Relaxed structures from a DFT study of an adlayer of atomic C on Si-terminated NiSi2(111)

They can include metastable forms and reference structures, such as a clean host or a free molecule. Learned potentials proposed many of the starting structures, and made any amorphous part.

A slab (CNi36Si72), relaxed in rev-vdW-DF2 with the first 54 atoms held:
109
Lattice="11.5344 0 0 -5.7672 9.9891 0 0 0 25" pbc="T T F"
Si 0 2.22 6
Si 3.845 2.22 6
Si 7.69 2.22 6
Si -1.922 5.55 6
Si 1.922 5.55 6
Si 5.767 5.55 6
Si -3.845 8.879 6
Si 0 8.879 6
Si 3.845 8.879 6
Ni 1.922 1.11 6.785
Ni 5.767 1.11 6.785
Ni 9.612 1.11 6.785
Ni 0 4.44 6.785
Ni 3.845 4.44 6.785
Ni 7.69 4.44 6.785
Ni -1.922 7.769 6.785
Ni 1.922 7.769 6.785
Ni 5.767 7.769 6.785
Si 0 0 7.57
Si 3.845 0 7.57
Si 7.69 0 7.57
Si -1.922 3.33 7.57
Si 1.922 3.33 7.57
Si 5.767 3.33 7.57
Si -3.845 6.659 7.57
Si 0 6.659 7.57
Si 3.845 6.659 7.57
Si 1.922 1.11 9.139
Si 5.767 1.11 9.139
Si 9.612 1.11 9.139
Si 0 4.44 9.139
Si 3.845 4.44 9.139
Si 7.69 4.44 9.139
Si -1.922 7.769 9.139
Si 1.922 7.769 9.139
Si 5.767 7.769 9.139
Ni 0 0 9.924
Ni 3.845 0 9.924
Ni 7.69 0 9.924
Ni -1.922 3.33 9.924
Ni 1.922 3.33 9.924
Ni 5.767 3.33 9.924
Ni -3.845 6.659 9.924
Ni 0 6.659 9.924
Ni 3.845 6.659 9.924
Si 0 2.22 10.709
Si 3.845 2.22 10.709
Si 7.69 2.22 10.709
Si -1.922 5.55 10.709
Si 1.922 5.55 10.709
Si 5.767 5.55 10.709
Si -3.845 8.879 10.709
Si 0 8.879 10.709
Si 3.845 8.879 10.709
Si -1.874 3.302 12.271
Si 1.951 3.312 12.287
Si 5.774 3.303 12.27
Si -3.819 6.667 12.27
Si 0.057 6.662 12.275
Si 3.841 6.661 12.273
Si 1.948 9.938 12.275
Si -5.738 9.974 12.287
Si -1.895 9.973 12.285
Ni 7.718 2.14 13.002
Ni -1.84 5.565 13.002
Ni 5.738 5.566 13.003
Ni 0.036 2.199 13.069
Ni 3.869 2.2 13.071
Ni 1.952 5.521 13.112
Ni -3.815 8.868 13.071
Ni 0.018 8.869 13.114
Ni 3.884 8.868 13.112
Si 7.716 4.424 13.539
Si 1.954 1.092 13.895
Si 5.797 1.103 13.918
Si 9.645 1.104 13.912
Si 0.021 4.414 13.912
Si 3.883 4.414 13.917
Si -1.902 7.747 13.918
Si 5.808 7.749 13.917
Si 1.95 7.753 13.905
Si 7.734 2.159 15.379
Si -1.848 5.542 15.379
Si 5.783 5.54 15.381
Si 0.046 2.193 15.481
Si 3.89 2.192 15.479
Si 1.967 5.507 15.516
Si -3.798 8.854 15.479
Si 0.027 8.864 15.517
Si 3.904 8.862 15.516
Ni 7.734 4.414 15.665
Ni 1.968 1.084 16.178
Ni 9.642 1.131 16.247
Ni -0.003 4.403 16.246
Ni 3.94 4.401 16.249
Ni 1.968 7.743 16.206
Ni 5.848 7.706 16.249
Ni 5.83 1.134 16.251
Ni -1.911 7.703 16.251
Si 1.965 3.302 16.938
Si -5.722 9.966 16.938
Si -1.881 9.966 16.941
Si 0.026 6.623 16.951
Si 3.906 6.624 16.95
Si 1.967 9.985 16.951
Si 6.111 3.479 17.101
Si 9.352 3.48 17.097
Si 7.732 6.286 17.102
C 7.729 4.416 17.696

A slab (CNi36Si72), relaxed in rev-vdW-DF2 with the first 54 atoms held:
109
Lattice="11.5344 0 0 -5.7672 9.9891 0 0 0 25" pbc="T T F"
Si 0 2.22 6
Si 3.845 2.22 6
Si 7.69 2.22 6
Si -1.922 5.55 6
Si 1.922 5.55 6
Si 5.767 5.55 6
Si -3.845 8.879 6
Si 0 8.879 6
Si 3.845 8.879 6
Ni 1.922 1.11 6.785
Ni 5.767 1.11 6.785
Ni 9.612 1.11 6.785
Ni 0 4.44 6.785
Ni 3.845 4.44 6.785
Ni 7.69 4.44 6.785
Ni -1.922 7.769 6.785
Ni 1.922 7.769 6.785
Ni 5.767 7.769 6.785
Si 0 0 7.57
Si 3.845 0 7.57
Si 7.69 0 7.57
Si -1.922 3.33 7.57
Si 1.922 3.33 7.57
Si 5.767 3.33 7.57
Si -3.845 6.659 7.57
Si 0 6.659 7.57
Si 3.845 6.659 7.57
Si 1.922 1.11 9.139
Si 5.767 1.11 9.139
Si 9.612 1.11 9.139
Si 0 4.44 9.139
Si 3.845 4.44 9.139
Si 7.69 4.44 9.139
Si -1.922 7.769 9.139
Si 1.922 7.769 9.139
Si 5.767 7.769 9.139
Ni 0 0 9.924
Ni 3.845 0 9.924
Ni 7.69 0 9.924
Ni -1.922 3.33 9.924
Ni 1.922 3.33 9.924
Ni 5.767 3.33 9.924
Ni -3.845 6.659 9.924
Ni 0 6.659 9.924
Ni 3.845 6.659 9.924
Si 0 2.22 10.709
Si 3.845 2.22 10.709
Si 7.69 2.22 10.709
Si -1.922 5.55 10.709
Si 1.922 5.55 10.709
Si 5.767 5.55 10.709
Si -3.845 8.879 10.709
Si 0 8.879 10.709
Si 3.845 8.879 10.709
Si 1.953 3.323 12.274
Si 5.824 3.308 12.267
Si 9.615 3.305 12.266
Si 0.024 6.635 12.273
Si 3.878 6.638 12.271
Si -3.817 6.664 12.296
Si -5.739 9.98 12.287
Si -1.89 9.98 12.288
Si 1.951 9.958 12.264
Ni 0.003 2.229 13.026
Ni 3.907 2.227 13.028
Ni 0.036 8.856 13.045
Ni 3.872 8.86 13.047
Ni 7.723 2.156 13.115
Ni -1.903 5.518 13.051
Ni 1.955 5.537 13.066
Ni 5.809 5.523 13.053
Ni -3.812 8.89 13.12
Si 1.955 1.151 13.771
Si -1.875 7.742 13.845
Si 5.789 7.742 13.847
Si 5.782 1.069 13.912
Si 9.67 1.071 13.917
Si 0.024 4.424 13.852
Si 3.891 4.425 13.854
Si 7.721 4.396 13.851
Si 1.96 7.761 13.866
Si 0.012 2.216 15.408
Si 3.933 2.217 15.411
Si -1.899 5.509 15.434
Si 1.972 5.518 15.433
Si 5.843 5.51 15.434
Si 0.073 8.816 15.426
Si 3.873 8.817 15.424
Si 7.739 2.122 15.511
Si -3.795 8.837 15.587
Ni 1.973 1.247 16.001
Ni 7.74 4.351 16.149
Ni -1.858 7.725 16.132
Ni 5.806 7.724 16.134
Ni 5.766 1.025 16.248
Ni 0.025 4.431 16.155
Ni 3.922 4.433 16.156
Ni 1.975 7.713 16.174
Ni 9.716 1.024 16.25
Si -1.864 3.279 16.909
Si 5.807 3.281 16.909
Si 1.974 3.406 16.881
Si -3.794 6.58 16.927
Si 0.039 6.636 16.895
Si 3.908 6.638 16.894
Si 1.974 9.923 16.943
Si -5.6 9.877 17.134
Si -1.993 9.879 17.134
C 1.971 0.034 17.492

A slab (C4Ni36Si72), relaxed in rev-vdW-DF2 with the first 54 atoms held:
112
Lattice="11.5344 0 0 -5.7672 9.9891 0 0 0 25" pbc="T T F"
Si 0 2.22 6
Si 3.845 2.22 6
Si 7.69 2.22 6
Si -1.922 5.55 6
Si 1.922 5.55 6
Si 5.767 5.55 6
Si -3.845 8.879 6
Si 0 8.879 6
Si 3.845 8.879 6
Ni 1.922 1.11 6.785
Ni 5.767 1.11 6.785
Ni 9.612 1.11 6.785
Ni 0 4.44 6.785
Ni 3.845 4.44 6.785
Ni 7.69 4.44 6.785
Ni -1.922 7.769 6.785
Ni 1.922 7.769 6.785
Ni 5.767 7.769 6.785
Si 0 0 7.57
Si 3.845 0 7.57
Si 7.69 0 7.57
Si -1.922 3.33 7.57
Si 1.922 3.33 7.57
Si 5.767 3.33 7.57
Si -3.845 6.659 7.57
Si 0 6.659 7.57
Si 3.845 6.659 7.57
Si 1.922 1.11 9.139
Si 5.767 1.11 9.139
Si 9.612 1.11 9.139
Si 0 4.44 9.139
Si 3.845 4.44 9.139
Si 7.69 4.44 9.139
Si -1.922 7.769 9.139
Si 1.922 7.769 9.139
Si 5.767 7.769 9.139
Ni 0 0 9.924
Ni 3.845 0 9.924
Ni 7.69 0 9.924
Ni -1.922 3.33 9.924
Ni 1.922 3.33 9.924
Ni 5.767 3.33 9.924
Ni -3.845 6.659 9.924
Ni 0 6.659 9.924
Ni 3.845 6.659 9.924
Si 0 2.22 10.709
Si 3.845 2.22 10.709
Si 7.69 2.22 10.709
Si -1.922 5.55 10.709
Si 1.922 5.55 10.709
Si 5.767 5.55 10.709
Si -3.845 8.879 10.709
Si 0 8.879 10.709
Si 3.845 8.879 10.709
Si 3.851 0.025 12.293
Si 11.517 0.009 12.29
Si 5.842 3.292 12.303
Si 9.622 3.301 12.255
Si 1.945 3.351 12.254
Si 3.881 6.631 12.274
Si -3.846 6.677 12.287
Si 0.03 6.675 12.284
Si 1.982 9.967 12.303
Ni 0.025 2.257 12.995
Ni 3.861 2.265 13.019
Ni -1.91 5.511 12.988
Ni 5.819 5.513 13.049
Ni 1.93 5.557 13.064
Ni 3.876 8.815 13.096
Ni -3.87 8.935 13.074
Ni 0.041 8.921 13.051
Ni 7.792 2.151 13.162
Si -1.911 7.755 13.645
Si 1.922 1.164 13.838
Si 5.759 1.131 13.855
Si 0.002 4.444 13.856
Si 7.742 4.404 13.884
Si 3.868 4.474 13.868
Si 5.809 7.725 13.942
Si 1.916 7.778 13.949
Si 9.744 1.037 13.991
Si 3.758 2.314 15.39
Si 0.025 2.36 15.372
Si -1.914 5.453 15.354
Si 5.814 5.486 15.441
Si 1.961 5.571 15.444
Si 7.58 2.192 15.529
Si 3.891 8.726 15.509
Si -3.828 8.853 15.529
Si -0.032 8.891 15.567
Ni -1.915 7.698 15.787
Ni 1.869 1.3 16.101
Ni 5.583 1.252 16.095
Ni 7.77 4.375 16.2
Ni 0.016 4.517 16.151
Ni 3.858 4.483 16.163
Ni 10.265 0.785 16.266
Ni 5.887 7.631 16.271
Ni 1.863 7.725 16.285
C 8.441 1.169 16.93
Si 5.76 3.404 16.93
Si 1.909 3.458 16.937
Si 3.865 6.651 16.978
Si -3.529 6.538 17.081
Si -0.264 6.586 17.101
C -3.5 9.865 17.291
Si 9.27 2.808 17.363
Si 1.569 9.702 17.377
Si -5.331 9.664 17.465
C -0.257 9.942 17.459
Si -1.867 9.109 17.681
C -1.904 7.278 17.825

A slab (C4Ni36Si72), relaxed in rev-vdW-DF2 with the first 54 atoms held:
112
Lattice="11.5344 0 0 -5.7672 9.9891 0 0 0 25" pbc="T T F"
Si 0 2.22 6
Si 3.845 2.22 6
Si 7.69 2.22 6
Si -1.922 5.55 6
Si 1.922 5.55 6
Si 5.767 5.55 6
Si -3.845 8.879 6
Si 0 8.879 6
Si 3.845 8.879 6
Ni 1.922 1.11 6.785
Ni 5.767 1.11 6.785
Ni 9.612 1.11 6.785
Ni 0 4.44 6.785
Ni 3.845 4.44 6.785
Ni 7.69 4.44 6.785
Ni -1.922 7.769 6.785
Ni 1.922 7.769 6.785
Ni 5.767 7.769 6.785
Si 0 0 7.57
Si 3.845 0 7.57
Si 7.69 0 7.57
Si -1.922 3.33 7.57
Si 1.922 3.33 7.57
Si 5.767 3.33 7.57
Si -3.845 6.659 7.57
Si 0 6.659 7.57
Si 3.845 6.659 7.57
Si 1.922 1.11 9.139
Si 5.767 1.11 9.139
Si 9.612 1.11 9.139
Si 0 4.44 9.139
Si 3.845 4.44 9.139
Si 7.69 4.44 9.139
Si -1.922 7.769 9.139
Si 1.922 7.769 9.139
Si 5.767 7.769 9.139
Ni 0 0 9.924
Ni 3.845 0 9.924
Ni 7.69 0 9.924
Ni -1.922 3.33 9.924
Ni 1.922 3.33 9.924
Ni 5.767 3.33 9.924
Ni -3.845 6.659 9.924
Ni 0 6.659 9.924
Ni 3.845 6.659 9.924
Si 0 2.22 10.709
Si 3.845 2.22 10.709
Si 7.69 2.22 10.709
Si -1.922 5.55 10.709
Si 1.922 5.55 10.709
Si 5.767 5.55 10.709
Si -3.845 8.879 10.709
Si 0 8.879 10.709
Si 3.845 8.879 10.709
Si 3.824 0.002 12.287
Si 1.929 3.307 12.31
Si -1.864 3.375 12.288
Si 5.758 3.355 12.29
Si 0.012 6.596 12.306
Si 3.866 6.562 12.313
Si -3.831 6.66 12.277
Si -5.699 9.937 12.273
Si 1.94 9.97 12.263
Ni 7.723 2.297 12.936
Ni -0.037 8.83 12.945
Ni 3.929 8.788 12.948
Ni 0.03 2.156 13.04
Ni 3.831 2.22 13.098
Ni 5.798 5.534 13.144
Ni -1.932 5.579 13.124
Ni 1.921 5.476 13.177
Ni -3.799 8.871 13.169
Si 5.787 1.104 13.644
Si 9.595 1.06 13.625
Si 1.93 7.76 13.684
Si 1.939 1.113 14.034
Si -0.047 4.367 13.967
Si 3.892 4.392 14.031
Si 7.717 4.471 14.009
Si 5.878 7.722 14.017
Si -1.902 7.774 14.039
Si 7.663 2.351 15.283
Si 4.093 8.746 15.291
Si -0.037 8.841 15.292
Si -0.234 2.016 15.394
Si 3.845 2.13 15.642
Si -1.923 5.639 15.569
Si 5.892 5.572 15.638
Si 2.251 5.772 15.575
Si -3.739 8.912 15.672
Ni 9.249 0.829 15.78
Ni 5.954 1.022 15.799
Ni 2.03 8.148 15.842
Ni -0.424 4.071 16.241
Ni 1.712 1.249 16.329
Ni 3.999 4.357 16.324
Ni 7.794 4.37 16.424
Ni 5.834 7.832 16.433
Ni -1.732 7.832 16.462
C 0.91 5.314 16.855
Si -3.754 6.666 17.143
Si 11.109 0.125 17.169
Si 9.422 2.754 17.156
Si 4.455 0.125 17.349
Si 5.988 2.88 17.267
Si 1.846 3.696 17.265
Si 0.453 7.117 17.345
Si 3.635 7.112 17.288
Si 7.784 0.02 17.817
C 9.437 0.942 17.795
C 6.134 0.997 17.827
C 2.022 8.113 17.861

A slab (C4Ni36Si72), relaxed in rev-vdW-DF2 with the first 54 atoms held:
112
Lattice="11.5344 0 0 -5.7672 9.9891 0 0 0 25" pbc="T T F"
Si 0 2.22 6
Si 3.845 2.22 6
Si 7.69 2.22 6
Si -1.922 5.55 6
Si 1.922 5.55 6
Si 5.767 5.55 6
Si -3.845 8.879 6
Si 0 8.879 6
Si 3.845 8.879 6
Ni 1.922 1.11 6.785
Ni 5.767 1.11 6.785
Ni 9.612 1.11 6.785
Ni 0 4.44 6.785
Ni 3.845 4.44 6.785
Ni 7.69 4.44 6.785
Ni -1.922 7.769 6.785
Ni 1.922 7.769 6.785
Ni 5.767 7.769 6.785
Si 0 0 7.57
Si 3.845 0 7.57
Si 7.69 0 7.57
Si -1.922 3.33 7.57
Si 1.922 3.33 7.57
Si 5.767 3.33 7.57
Si -3.845 6.659 7.57
Si 0 6.659 7.57
Si 3.845 6.659 7.57
Si 1.922 1.11 9.139
Si 5.767 1.11 9.139
Si 9.612 1.11 9.139
Si 0 4.44 9.139
Si 3.845 4.44 9.139
Si 7.69 4.44 9.139
Si -1.922 7.769 9.139
Si 1.922 7.769 9.139
Si 5.767 7.769 9.139
Ni 0 0 9.924
Ni 3.845 0 9.924
Ni 7.69 0 9.924
Ni -1.922 3.33 9.924
Ni 1.922 3.33 9.924
Ni 5.767 3.33 9.924
Ni -3.845 6.659 9.924
Ni 0 6.659 9.924
Ni 3.845 6.659 9.924
Si 0 2.22 10.709
Si 3.845 2.22 10.709
Si 7.69 2.22 10.709
Si -1.922 5.55 10.709
Si 1.922 5.55 10.709
Si 5.767 5.55 10.709
Si -3.845 8.879 10.709
Si 0 8.879 10.709
Si 3.845 8.879 10.709
Si 0.064 6.612 12.249
Si -0.024 0.04 12.313
Si 3.85 0 12.278
Si 5.804 3.297 12.31
Si 9.572 3.316 12.272
Si 1.931 3.353 12.271
Si 3.913 6.632 12.278
Si 7.676 6.677 12.302
Si 2.022 9.977 12.298
Ni 0.115 8.818 12.921
Ni 3.822 2.235 13.015
Ni -0.019 2.303 13.002
Ni -1.921 5.536 13
Ni 5.814 5.502 13.078
Ni 1.989 5.55 13.127
Ni 3.907 8.824 13.126
Ni -3.877 8.931 13.095
Ni 7.723 2.174 13.175
Si -1.88 7.777 13.616
Si 5.755 1.049 13.705
Si 1.847 1.175 13.841
Si 7.736 4.407 13.944
Si 0 4.502 13.857
Si 9.678 1.076 14.002
Si 3.908 4.404 13.977
Si 5.812 7.696 13.998
Si 2.009 7.755 13.964
Si 0.163 8.723 15.246
Si 3.619 2.229 15.412
Si -0.154 2.534 15.403
Si -1.899 5.646 15.362
Si 5.796 5.42 15.528
Si 2.065 5.59 15.532
Si 3.934 8.739 15.585
Si -3.865 8.931 15.564
Si 7.254 2.279 15.667
Ni 5.335 0.788 15.831
Ni -1.85 7.949 15.768
Ni 1.612 1.363 16.09
Ni 0.022 4.726 16.14
Ni 7.846 4.5 16.223
Ni 10.204 0.853 16.297
Ni 3.876 4.351 16.316
Ni 5.91 7.61 16.317
Ni 1.905 7.776 16.403
C 8.349 1.234 16.86
Si 1.794 3.497 16.956
Si 3.891 6.61 17.076
Si -3.407 6.739 17.105
Si -0.202 6.811 17.104
Si 5.353 2.552 17.331
Si 9.198 2.834 17.302
Si 1.318 9.905 17.295
C -3.576 9.977 17.298
Si -5.398 9.676 17.466
Si -1.847 9.471 17.699
C -1.786 7.609 17.793
C 5.39 0.639 17.855

A slab (C4Ni36Si72), relaxed in rev-vdW-DF2 with the first 54 atoms held:
112
Lattice="11.5344 0 0 -5.7672 9.9891 0 0 0 25" pbc="T T F"
Si 0 2.22 6
Si 3.845 2.22 6
Si 7.69 2.22 6
Si -1.922 5.55 6
Si 1.922 5.55 6
Si 5.767 5.55 6
Si -3.845 8.879 6
Si 0 8.879 6
Si 3.845 8.879 6
Ni 1.922 1.11 6.785
Ni 5.767 1.11 6.785
Ni 9.612 1.11 6.785
Ni 0 4.44 6.785
Ni 3.845 4.44 6.785
Ni 7.69 4.44 6.785
Ni -1.922 7.769 6.785
Ni 1.922 7.769 6.785
Ni 5.767 7.769 6.785
Si 0 0 7.57
Si 3.845 0 7.57
Si 7.69 0 7.57
Si -1.922 3.33 7.57
Si 1.922 3.33 7.57
Si 5.767 3.33 7.57
Si -3.845 6.659 7.57
Si 0 6.659 7.57
Si 3.845 6.659 7.57
Si 1.922 1.11 9.139
Si 5.767 1.11 9.139
Si 9.612 1.11 9.139
Si 0 4.44 9.139
Si 3.845 4.44 9.139
Si 7.69 4.44 9.139
Si -1.922 7.769 9.139
Si 1.922 7.769 9.139
Si 5.767 7.769 9.139
Ni 0 0 9.924
Ni 3.845 0 9.924
Ni 7.69 0 9.924
Ni -1.922 3.33 9.924
Ni 1.922 3.33 9.924
Ni 5.767 3.33 9.924
Ni -3.845 6.659 9.924
Ni 0 6.659 9.924
Ni 3.845 6.659 9.924
Si 0 2.22 10.709
Si 3.845 2.22 10.709
Si 7.69 2.22 10.709
Si -1.922 5.55 10.709
Si 1.922 5.55 10.709
Si 5.767 5.55 10.709
Si -3.845 8.879 10.709
Si 0 8.879 10.709
Si 3.845 8.879 10.709
Si 7.712 0.015 12.311
Si 11.487 0.037 12.296
Si 3.863 0.066 12.262
Si -1.889 3.299 12.287
Si 1.952 3.323 12.261
Si 5.816 3.28 12.285
Si -3.812 6.644 12.258
Si 3.863 6.637 12.293
Si 0.066 6.665 12.294
Ni -3.85 8.976 12.933
Ni -1.859 5.506 13.003
Ni 5.812 5.483 13.006
Ni 0.003 8.934 13.01
Ni 0.035 2.241 13.132
Ni 3.875 2.251 13.137
Ni 1.972 5.503 13.059
Ni 3.789 8.848 13.14
Ni 7.737 2.216 13.186
Si 5.795 7.749 13.637
Si -1.927 7.776 13.595
Si 5.78 1.111 13.936
Si 9.666 1.1 13.946
Si 1.958 1.199 13.941
Si 7.753 4.443 13.919
Si 1.846 7.732 13.95
Si 3.933 4.449 13.961
Si 0.048 4.457 13.96
Si -3.794 9.191 15.282
Si -1.901 5.488 15.379
Si 2.102 5.454 15.43
Si 5.909 5.468 15.381
Si -0.198 8.837 15.398
Si 4.204 8.92 15.503
Si 3.932 2.273 15.594
Si 7.758 2.273 15.631
Si 0.116 2.368 15.593
Ni -2.242 7.701 15.741
Ni 6.211 7.674 15.762
Ni 5.818 1.051 16.232
Ni 9.76 1.185 16.236
Ni 1.343 7.39 16.225
Ni 4.02 4.526 16.322
Ni 0.11 4.691 16.33
Ni 2.008 1.161 16.398
Ni 7.783 4.477 16.364
C 7.819 0.656 16.584
C 3.237 7.923 16.766
Si 5.853 3.333 17.032
Si -1.759 3.453 17.043
Si 2.03 3.415 17.065
Si -1.959 9.638 17.129
Si -0.593 6.826 17.213
Si -5.535 9.593 17.178
Si 4.568 6.723 17.271
Si 2.03 9.113 17.536
Si -3.754 6.781 17.57
C 6.134 7.711 17.777
C -2.124 7.78 17.768

A slab (C6Ni36Si72), relaxed in rev-vdW-DF2 with the first 54 atoms held:
114
Lattice="11.5344 0 0 -5.7672 9.9891 0 0 0 25" pbc="T T F"
Si 0 2.22 6
Si 3.845 2.22 6
Si 7.69 2.22 6
Si -1.922 5.55 6
Si 1.922 5.55 6
Si 5.767 5.55 6
Si -3.845 8.879 6
Si 0 8.879 6
Si 3.845 8.879 6
Ni 1.922 1.11 6.785
Ni 5.767 1.11 6.785
Ni 9.612 1.11 6.785
Ni 0 4.44 6.785
Ni 3.845 4.44 6.785
Ni 7.69 4.44 6.785
Ni -1.922 7.769 6.785
Ni 1.922 7.769 6.785
Ni 5.767 7.769 6.785
Si 0 0 7.57
Si 3.845 0 7.57
Si 7.69 0 7.57
Si -1.922 3.33 7.57
Si 1.922 3.33 7.57
Si 5.767 3.33 7.57
Si -3.845 6.659 7.57
Si 0 6.659 7.57
Si 3.845 6.659 7.57
Si 1.922 1.11 9.139
Si 5.767 1.11 9.139
Si 9.612 1.11 9.139
Si 0 4.44 9.139
Si 3.845 4.44 9.139
Si 7.69 4.44 9.139
Si -1.922 7.769 9.139
Si 1.922 7.769 9.139
Si 5.767 7.769 9.139
Ni 0 0 9.924
Ni 3.845 0 9.924
Ni 7.69 0 9.924
Ni -1.922 3.33 9.924
Ni 1.922 3.33 9.924
Ni 5.767 3.33 9.924
Ni -3.845 6.659 9.924
Ni 0 6.659 9.924
Ni 3.845 6.659 9.924
Si 0 2.22 10.709
Si 3.845 2.22 10.709
Si 7.69 2.22 10.709
Si -1.922 5.55 10.709
Si 1.922 5.55 10.709
Si 5.767 5.55 10.709
Si -3.845 8.879 10.709
Si 0 8.879 10.709
Si 3.845 8.879 10.709
Si 0.016 0.019 12.291
Si 3.901 0.022 12.301
Si 7.741 0.003 12.316
Si 5.778 3.205 12.325
Si -1.863 3.294 12.293
Si 1.908 3.311 12.256
Si 3.782 6.607 12.284
Si -3.792 6.656 12.273
Si 0.053 6.692 12.298
Ni 5.704 5.447 12.932
Ni -1.836 5.535 12.966
Ni 3.877 8.83 13.007
Ni -3.796 8.91 12.964
Ni 0.069 8.925 13.036
Ni 3.789 2.218 13.112
Ni 1.869 5.494 13.147
Ni 0.043 2.206 13.171
Ni 7.781 2.191 13.162
Si 5.843 7.707 13.627
Si 7.723 4.484 13.673
Si -1.818 7.799 13.808
Si 1.909 7.745 13.948
Si 9.689 1.034 13.983
Si 1.917 1.074 14.04
Si 5.749 1.097 14.02
Si 3.747 4.405 13.979
Si -0.028 4.375 14.069
Si 5.531 5.459 15.249
Si -1.826 5.489 15.319
Si 4.079 8.724 15.314
Si -3.73 8.934 15.329
Si 3.671 2.253 15.521
Si 7.554 2.57 15.48
Si 0.011 2.168 15.691
Si 1.703 5.394 15.651
Ni 7.61 4.91 15.838
Ni 6.053 7.553 15.816
Ni -2.051 7.595 15.993
Ni 2.373 7.497 16.21
Ni 9.919 0.71 16.318
Ni 5.67 1.617 16.261
Ni 3.757 4.48 16.414
Ni 1.986 0.955 16.482
Ni -0.28 4.357 16.574
Si 0.264 8.156 16.646
C 2.806 9.284 16.707
C 8.592 2.024 17.034
Si 1.836 3.271 17.187
Si 5.935 3.823 17.176
Si 4.322 6.691 17.241
Si 5.951 9.468 17.187
Si 7.409 0.558 17.285
C -0.185 9.842 17.264
Si 9.039 3.806 17.445
Si -2.083 9.449 17.493
Si -0.896 6.462 17.746
C 5.859 7.644 17.846
C 7.467 4.808 17.87
Si 7.462 6.688 17.888
C -2.434 7.573 18.008

A slab (C6Ni36Si72), relaxed in rev-vdW-DF2 with the first 54 atoms held:
114
Lattice="11.5344 0 0 -5.7672 9.9891 0 0 0 25" pbc="T T F"
Si 0 2.22 6
Si 3.845 2.22 6
Si 7.69 2.22 6
Si -1.922 5.55 6
Si 1.922 5.55 6
Si 5.767 5.55 6
Si -3.845 8.879 6
Si 0 8.879 6
Si 3.845 8.879 6
Ni 1.922 1.11 6.785
Ni 5.767 1.11 6.785
Ni 9.612 1.11 6.785
Ni 0 4.44 6.785
Ni 3.845 4.44 6.785
Ni 7.69 4.44 6.785
Ni -1.922 7.769 6.785
Ni 1.922 7.769 6.785
Ni 5.767 7.769 6.785
Si 0 0 7.57
Si 3.845 0 7.57
Si 7.69 0 7.57
Si -1.922 3.33 7.57
Si 1.922 3.33 7.57
Si 5.767 3.33 7.57
Si -3.845 6.659 7.57
Si 0 6.659 7.57
Si 3.845 6.659 7.57
Si 1.922 1.11 9.139
Si 5.767 1.11 9.139
Si 9.612 1.11 9.139
Si 0 4.44 9.139
Si 3.845 4.44 9.139
Si 7.69 4.44 9.139
Si -1.922 7.769 9.139
Si 1.922 7.769 9.139
Si 5.767 7.769 9.139
Ni 0 0 9.924
Ni 3.845 0 9.924
Ni 7.69 0 9.924
Ni -1.922 3.33 9.924
Ni 1.922 3.33 9.924
Ni 5.767 3.33 9.924
Ni -3.845 6.659 9.924
Ni 0 6.659 9.924
Ni 3.845 6.659 9.924
Si 0 2.22 10.709
Si 3.845 2.22 10.709
Si 7.69 2.22 10.709
Si -1.922 5.55 10.709
Si 1.922 5.55 10.709
Si 5.767 5.55 10.709
Si -3.845 8.879 10.709
Si 0 8.879 10.709
Si 3.845 8.879 10.709
Si 0.015 0.012 12.294
Si 9.633 3.245 12.262
Si 1.952 3.343 12.269
Si 5.764 3.282 12.266
Si -3.826 6.676 12.297
Si 0.053 6.679 12.316
Si 3.843 6.699 12.276
Si 1.874 9.931 12.342
Si -1.855 9.961 12.354
Ni -1.847 5.469 12.935
Ni 7.682 2.165 13.032
Ni 5.742 5.506 12.959
Ni -3.814 8.925 13.032
Ni 3.844 8.926 12.996
Ni 0.045 2.217 13.055
Ni 3.842 2.235 13.068
Ni 1.969 5.571 13.085
Ni 0.006 8.793 13.34
Si 7.692 4.435 13.696
Si 5.728 7.792 13.753
Si 0.084 4.433 13.862
Si -1.975 7.662 13.911
Si 5.738 1.094 13.99
Si 9.646 1.1 13.964
Si 1.937 1.155 13.97
Si 3.856 4.463 13.951
Si 2.086 7.828 14.073
Si -1.859 5.283 15.214
Si 7.607 2.363 15.347
Si 5.774 5.581 15.263
Si 0.049 2.345 15.446
Si 3.85 2.344 15.454
Si 2.034 5.688 15.519
Si -3.91 9.157 15.57
Si 0.077 8.272 15.802
Ni 7.702 4.564 15.932
Ni -2.838 7.184 15.945
Ni 5.976 7.718 15.928
Ni 9.589 1.563 16.219
Ni 0.102 4.553 16.155
Ni 1.968 1.385 16.281
Ni 5.751 1.462 16.311
Ni 3.944 4.575 16.298
Ni 2.451 7.904 16.388
Si 4.275 9.301 16.35
Si 1.978 3.542 17.005
C 7.653 1.439 17.145
Si 5.85 3.648 17.121
Si -0.768 6.43 17.104
C -0.51 9.626 17.075
Si 4.321 6.652 17.265
Si 1.351 9.661 17.405
C -3.769 9.871 17.47
Si -2.185 8.937 17.567
Si 8.607 2.942 17.904
Si 7.589 6.21 17.915
Si 6.111 9.066 17.89
C 7.39 4.361 17.954
C -2.306 7.124 17.96
C 6.009 7.205 17.974
